Relaxed structures from a DFT study of F on O's site in amorphous In-Ga-Zn oxide (In:Ga:Zn = 2:3:1)

They can include metastable forms and reference structures, such as a clean host or a free molecule. Learned potentials proposed many of the starting structures, and made any amorphous part.

A periodic cell (FGa36In24O101Zn12, charge -1), relaxed in HSE06:
174
Lattice="13.0269 0 0 0 13.0269 0 0 0 13.0269" pbc="T T T"
In 1.722 6.72 0.043
O 9.58 1.674 0.057
Ga 3.793 9.828 0.102
O 0.653 0.463 0.161
O 6.688 6.378 0.193
Ga 9.425 8.711 0.15
O 11.172 9.494 0.291
O 3.248 0.272 0.535
O 3.799 6.058 0.487
O 5.496 10.761 0.474
Ga 9.928 13.014 0.584
Ga 1.895 12.022 0.655
O 2.74 8.46 0.858
O 8.399 12.079 0.905
Ga 4.827 12.479 0.974
In 4.306 4.118 1.078
O 5.943 2.674 1.168
Zn 6.687 9.255 1.167
In 9.99 3.332 1.34
O 12.03 2.888 1.515
O 2.611 3.029 1.52
Ga 12.545 4.784 1.524
O 0.337 6.455 1.563
O 3.317 11.056 1.686
O 9.223 8.135 1.89
O 0.575 11.468 1.91
In 12.687 0.934 1.973
Ga 6.531 6.258 1.991
Zn 3.822 7.43 2.139
In 12.135 10.01 2.072
O 10.774 0.258 2.24
O 5.793 7.949 2.344
O 5.999 0.018 2.364
O 10.841 5.168 2.456
Ga 7.505 11.898 2.516
Ga 6.622 1.818 2.642
O 8.54 2.478 2.698
O 5.304 5.057 2.74
O 8.062 5.602 2.731
Ga 9.63 6.546 2.799
O 7.39 10.081 2.94
Ga 1.758 2.997 3.104
O 0.463 8.878 3.115
In 2.149 10.142 3.103
O 0.476 4.325 3.224
O 2.837 6.11 3.204
O 10.583 10.397 3.322
O 1.07 1.292 3.409
In 0.971 6.881 3.498
Ga 9.084 9.328 3.596
O 3.564 8.727 3.814
Zn 5.543 9.297 3.899
O 8.138 12.773 3.937
In 9.719 1.065 4.043
Ga 4.031 5.063 4.09
O 6.194 2.718 4.171
In 7.953 4.036 4.163
O 3.174 3.421 4.284
O 9.733 7.647 4.272
In 11.774 4.373 4.413
O 11.218 2.359 4.665
O 1.692 11.135 4.833
O 9.797 4.8 5.012
O 12.642 6.263 4.996
O 5.162 10.788 5.083
Zn 10.996 11.038 5.14
In 1.184 0.101 5.223
O 3.371 0.464 5.178
Zn 11.388 7.781 5.251
O 8.83 10.057 5.382
O 8.55 2.311 5.526
Ga 3.48 7.898 5.521
O 1.665 7.583 5.562
Ga 3.255 2.223 5.665
O 7.07 5.099 5.697
O 4.26 5.948 5.688
Ga 4.743 12.435 5.675
O 12.356 12.475 5.744
O 5.362 8.233 5.802
O 9.897 12.655 5.808
O 11.954 9.485 5.97
In 7.919 12.034 5.988
O 6.268 0.301 6.08
O 1.488 2.013 6.18
In 6.605 2.353 6.246
Zn 9.051 6.098 6.287
Ga 6.184 6.566 6.36
In 0.952 10.049 6.406
In 10.198 3.103 6.469
Ga 0.842 6.261 6.548
O 12.151 4.215 6.704
O 7.777 7.454 6.827
O 3.079 9.363 6.849
Ga 5.1 9.878 6.843
O 4.545 2.699 6.88
O 1.855 4.722 6.855
Ga 8.231 9.185 6.918
Ga 11.196 0.059 7.05
O 10.706 7.097 6.953
Ga 0.657 3.305 7.175
O 6.872 10.441 7.193
O 4.448 11.73 7.461
In 3.822 4.975 7.636
O 1.232 11.999 7.566
O 10.937 1.692 7.775
O 9.543 4.636 7.822
O 5.667 5.873 8.009
F 3.065 6.992 7.982
In 11.383 8.74 8.095
O 7.214 2.8 8.215
O 0.23 6.711 8.23
O 8.113 12.604 8.157
In 11.364 5.653 8.337
O 9.409 9.542 8.297
O 0.147 9.727 8.347
Ga 2.884 12.089 8.361
O 11.241 11.948 8.543
Zn 6.174 11.914 8.633
Ga 4.463 1.949 8.698
Ga 3.154 8.92 8.689
O 4.968 9.069 8.672
O 2.93 0.854 8.823
O 0.367 2.678 8.837
Ga 8.337 3.995 9.037
Ga 12.994 11.502 9.004
O 3.79 3.571 9.179
O 5.637 0.724 9.261
In 9.307 11.418 9.408
Zn 11.337 2.52 9.496
O 2.717 10.684 9.503
In 7.668 1.158 9.57
Ga 1.429 1.477 9.68
Ga 6.306 6.257 9.678
O 10.794 7.353 9.652
Ga 1.362 6.578 9.897
O 9.345 2.688 9.983
O 11.758 4.652 10.109
O 7.118 7.892 10.12
O 2.165 8.316 10.106
O 0.453 12.981 10.146
O 7.783 5.27 10.193
Zn 9.081 8.236 10.184
Ga 5.843 9.224 10.323
O 6.568 10.881 10.27
O 4.86 5.912 10.724
Ga 1.618 9.942 10.832
O 9.93 10.01 10.842
O 12.901 10.541 10.806
In 3.222 4.549 10.93
O 8.57 12.75 10.886
O 1.744 2.392 11.211
O 11.891 2.03 11.293
O 7.121 2.393 11.287
In 0.064 3.736 11.54
In 11.427 6.397 11.469
O 0.345 7.146 11.469
Ga 12.558 0.414 11.718
Ga 8.86 2.712 11.775
O 4.748 8.831 11.784
Ga 11.37 10.521 11.798
Zn 8.15 5.792 12.133
O 9.576 7.229 12.079
In 7.236 11.627 12.126
O 4.277 3.081 12.208
Zn 5.046 6.969 12.315
O 2.322 10.735 12.323
O 1.692 4.735 12.39
O 11.227 12.292 12.414
Ga 5.796 1.999 12.45
O 5.832 0.179 12.564
O 9.024 4.223 12.78
O 11.859 4.872 12.828
O 7.892 9.593 12.771
Zn 2.583 1.942 12.89
